Triclinic Na2AlGaS3Te from first principles

Na2AlGaS3Te was modelled from Na2Al2S3Te (C2; itself a constructed crystal) by replacing 50% of the Al by Ga in an ordered pattern.

r2SCAN: meta-GGA DFT (our DFT code), gave the structure
HSE06: hybrid DFT (our DFT code), at the r2SCAN geometry
PBEsol: plane-wave DFT (our DFT code), relaxed for itself

Computing times, on virtual CPUs of a shared AMD EPYC server
Method | k-points | One run
r2SCAN (our DFT code) | 5×5×4 | 98 s on 1 CPU
PBEsol (our DFT code) | 5×5×4 | 58 s on 1 CPU
r2SCAN+D3(BJ) (GPAW) | 5×5×4 | not given
DD-PBE0 (VASP) | 3×3×2 | not given
HSE06 (our DFT code) | 3×3×2 | 45 s on 1 CPU
One run is the wall time to compute the 8-atom cell from scratch, at fixed geometry with those k-points, plus any analysis of its bands, orbitals and charges, which differs between methods. One run of DD-PBE0 (VASP) leaves out the run for its permittivity.

Spin-orbit coupling is left out of the properties listed below, though the crystal holds Te. The formation energy's elemental references include the S8 molecule.

Property | r2SCAN | HSE06 | PBEsol
Band gap (eV) | 3.35 | 3.75 | 2.67
Formation energy (eV/atom) | −1.155 | n/a | −0.960
Volume per atom (Å³) | 25.01 | n/a | 24.65
Mean static permittivity | 8.1 | n/a | 8.9
Bulk modulus (GPa) | n/a | n/a | 32
Harmonic-mean electron mass (m_e) | 0.300 | n/a | 0.260

In r2SCAN the gap is direct; the valence edge is mainly S p and Te p.

At 0 K, r2SCAN finds no imaginary vibration at the zone centre.

The crystal is triclinic (P1). Its primitive cell in POSCAR format:
Na2AlGaS3Te
1.0
5.5902 -3.184 -0.0643
5.5946 3.1916 -0.0636
-3.4566 -0.0018 5.6506
Na Ga Al S Te
2 1 1 3 1
Direct
0.1575 0.1543 0.8829
0.8446 0.8414 0.1175
0.6816 0.5811 0.3943
0.4203 0.3135 0.6014
0.7357 0.2623 0.4996
0.5499 0.9529 0.6797
0.0535 0.4554 0.3261
0.3346 0.6615 0.9985

Na has 3 S at 2.76 to 2.84 and 1 Te at 3.10 to 3.12 Å; Al has 3 S at 2.25 to 2.26 and 1 Te at 2.62 Å; Ga has 3 S at 2.28 to 2.30 and 1 Te at 2.61 Å.